Relaxed structures from a DFT study of a neutral Ge atom on Si's site in clean Si(001)-2×1, with its top layer of As

They can include metastable forms and reference structures, such as a clean host or a free molecule. Learned potentials proposed many of the starting structures, and made any amorphous part.

A slab (As16GeH32Si207), relaxed in r2SCAN+rVV10 with the first 64 atoms held:
256
Lattice="15.3748 0 0 0 15.3748 0 0 0 32.5" pbc="T T F"
H 1.133 1.922 6
H 2.711 1.922 6
H 4.977 1.922 6
H 6.554 1.922 6
H 8.82 1.922 6
H 10.398 1.922 6
H 12.664 1.922 6
H 14.242 1.922 6
H 1.133 5.766 6
H 2.711 5.766 6
H 4.977 5.766 6
H 6.554 5.766 6
H 8.82 5.766 6
H 10.398 5.766 6
H 12.664 5.766 6
H 14.242 5.766 6
H 1.133 9.609 6
H 2.711 9.609 6
H 4.977 9.609 6
H 6.554 9.609 6
H 8.82 9.609 6
H 10.398 9.609 6
H 12.664 9.609 6
H 14.242 9.609 6
H 1.133 13.453 6
H 2.711 13.453 6
H 4.977 13.453 6
H 6.554 13.453 6
H 8.82 13.453 6
H 10.398 13.453 6
H 12.664 13.453 6
H 14.242 13.453 6
Si 0 1.922 6.968
Si 3.844 1.922 6.968
Si 7.687 1.922 6.968
Si 11.531 1.922 6.968
Si 0 5.766 6.968
Si 3.844 5.766 6.968
Si 7.687 5.766 6.968
Si 11.531 5.766 6.968
Si 0 9.609 6.968
Si 3.844 9.609 6.968
Si 7.687 9.609 6.968
Si 11.531 9.609 6.968
Si 0 13.453 6.968
Si 3.844 13.453 6.968
Si 7.687 13.453 6.968
Si 11.531 13.453 6.968
Si 0 0 8.327
Si 3.844 0 8.327
Si 7.687 0 8.327
Si 11.531 0 8.327
Si 0 3.844 8.327
Si 3.844 3.844 8.327
Si 7.687 3.844 8.327
Si 11.531 3.844 8.327
Si 0 7.687 8.327
Si 3.844 7.687 8.327
Si 7.687 7.687 8.327
Si 11.531 7.687 8.327
Si 0 11.531 8.327
Si 3.844 11.531 8.327
Si 7.687 11.531 8.327
Si 11.531 11.531 8.327
Si 1.922 0 9.681
Si 5.765 0 9.689
Si 9.61 0 9.681
Si 13.453 0 9.689
Si 1.922 3.844 9.681
Si 5.764 3.841 9.687
Si 9.611 3.841 9.678
Si 13.453 3.844 9.689
Si 1.922 7.687 9.681
Si 5.766 7.687 9.689
Si 9.609 7.687 9.681
Si 13.453 7.687 9.689
Si 1.922 11.531 9.681
Si 5.764 11.534 9.687
Si 9.611 11.534 9.678
Si 13.453 11.531 9.689
Si 1.922 1.922 11.036
Si 9.609 1.921 11.036
Si 1.922 5.766 11.036
Si 5.762 5.762 11.047
Si 9.613 5.762 11.031
Si 1.922 9.609 11.036
Si 5.762 9.613 11.047
Si 9.613 9.613 11.031
Si 1.922 13.453 11.036
Si 9.609 13.454 11.036
Si 5.765 1.921 11.052
Si 13.453 1.922 11.051
Si 13.453 5.766 11.052
Si 13.453 9.609 11.052
Si 5.765 13.454 11.052
Si 13.453 13.453 11.051
Si 0.009 1.922 12.403
Si 3.834 1.922 12.403
Si 7.696 1.918 12.403
Si 11.522 1.922 12.403
Si 7.697 5.739 12.385
Si 0.009 5.766 12.403
Si 3.835 5.765 12.404
Si 11.522 5.765 12.404
Si 0.009 9.609 12.403
Si 3.835 9.61 12.404
Si 7.696 9.636 12.385
Si 11.522 9.61 12.404
Si 0.009 13.453 12.403
Si 3.834 13.453 12.403
Si 7.697 13.457 12.403
Si 11.522 13.453 12.403
Si 0.013 0 13.763
Si 3.829 0 13.762
Si 7.701 0 13.764
Si 11.516 0 13.762
Si 0.015 3.844 13.762
Si 3.83 3.843 13.763
Si 7.703 3.837 13.762
Si 11.519 3.843 13.763
Si 0.014 7.687 13.763
Si 3.822 7.687 13.763
Ge 7.701 7.687 13.765
Si 11.523 7.687 13.764
Si 0.015 11.531 13.762
Si 3.83 11.532 13.763
Si 7.702 11.538 13.762
Si 11.518 11.532 13.763
Si 5.764 0 15.093
Si 13.452 0 15.093
Si 5.766 3.844 15.092
Si 13.455 3.844 15.093
Si 5.737 7.687 15.113
Si 13.456 7.687 15.094
Si 5.766 11.531 15.092
Si 13.454 11.531 15.093
Si 1.921 0 15.152
Si 9.609 0 15.152
Si 1.922 3.844 15.152
Si 9.611 3.844 15.151
Si 1.918 7.687 15.153
Si 9.636 7.687 15.173
Si 1.922 11.531 15.152
Si 9.611 11.531 15.151
Si 5.765 1.922 16.44
Si 13.453 1.922 16.44
Si 5.761 5.761 16.446
Si 13.454 5.765 16.441
Si 5.761 9.613 16.446
Si 13.454 9.61 16.44
Si 5.765 13.453 16.44
Si 13.453 13.453 16.44
Si 1.922 1.922 16.524
Si 9.61 1.922 16.523
Si 1.921 5.765 16.524
Si 9.614 5.762 16.53
Si 1.922 9.61 16.524
Si 9.614 9.613 16.53
Si 1.922 13.453 16.524
Si 9.61 13.453 16.524
Si 3.888 1.922 17.841
Si 7.643 1.922 17.84
Si 11.576 1.922 17.841
Si 15.331 1.922 17.841
Si 3.885 5.762 17.846
Si 7.643 5.766 17.841
Si 11.579 5.762 17.846
Si 15.331 5.765 17.842
Si 3.885 9.613 17.846
Si 7.643 9.609 17.841
Si 11.579 9.613 17.846
Si 15.331 9.61 17.841
Si 3.888 13.453 17.841
Si 7.643 13.453 17.84
Si 11.576 13.453 17.841
Si 15.331 13.453 17.841
Si 3.909 0 19.2
Si 7.626 0 19.2
Si 11.597 0 19.2
Si 15.313 0 19.201
Si 3.903 3.841 19.205
Si 7.622 3.844 19.2
Si 11.595 3.841 19.205
Si 15.309 3.843 19.201
Si 3.908 7.687 19.201
Si 7.626 7.688 19.201
Si 11.598 7.687 19.201
Si 15.313 7.687 19.201
Si 3.903 11.534 19.205
Si 7.622 11.531 19.2
Si 11.595 11.534 19.205
Si 15.309 11.532 19.201
Si 1.924 0 20.429
Si 9.612 0 20.428
Si 1.918 3.842 20.432
Si 9.607 3.843 20.429
Si 1.924 7.687 20.429
Si 9.612 7.687 20.428
Si 1.918 11.532 20.431
Si 9.607 11.531 20.429
Si 5.767 0 20.685
Si 13.455 0 20.686
Si 5.764 3.843 20.686
Si 13.453 3.842 20.688
Si 5.767 7.687 20.686
Si 13.456 7.687 20.687
Si 5.764 11.532 20.686
Si 13.453 11.532 20.689
Si 1.921 1.92 21.735
Si 9.609 1.921 21.732
Si 1.922 5.766 21.733
Si 9.61 5.766 21.732
Si 1.921 9.609 21.733
Si 9.609 9.609 21.732
Si 1.921 13.454 21.734
Si 9.609 13.454 21.732
Si 5.766 1.921 22.096
Si 13.454 1.921 22.098
Si 5.766 5.766 22.096
Si 13.454 5.765 22.097
Si 5.765 9.609 22.096
Si 13.453 9.609 22.097
Si 5.766 13.453 22.096
Si 13.454 13.454 22.098
Si 0.175 1.92 23.26
Si 3.669 1.921 23.258
Si 7.863 1.921 23.257
Si 11.355 1.922 23.257
Si 0.176 5.766 23.258
Si 3.669 5.765 23.257
Si 7.864 5.766 23.257
Si 11.356 5.766 23.256
Si 0.175 9.609 23.259
Si 3.668 9.609 23.257
Si 7.863 9.609 23.257
Si 11.356 9.609 23.257
Si 0.176 13.454 23.261
Si 3.669 13.453 23.257
Si 7.863 13.454 23.257
Si 11.356 13.453 23.256
As 0.648 0 24.689
As 3.197 0 24.684
As 8.334 0 24.685
As 10.882 0 24.683
As 0.649 3.844 24.684
As 3.198 3.844 24.684
As 8.336 3.844 24.682
As 10.886 3.844 24.684
As 0.647 7.687 24.686
As 3.196 7.687 24.683
As 8.334 7.687 24.685
As 10.883 7.687 24.682
As 0.649 11.531 24.684
As 3.199 11.531 24.685
As 8.336 11.532 24.682
As 10.885 11.531 24.683
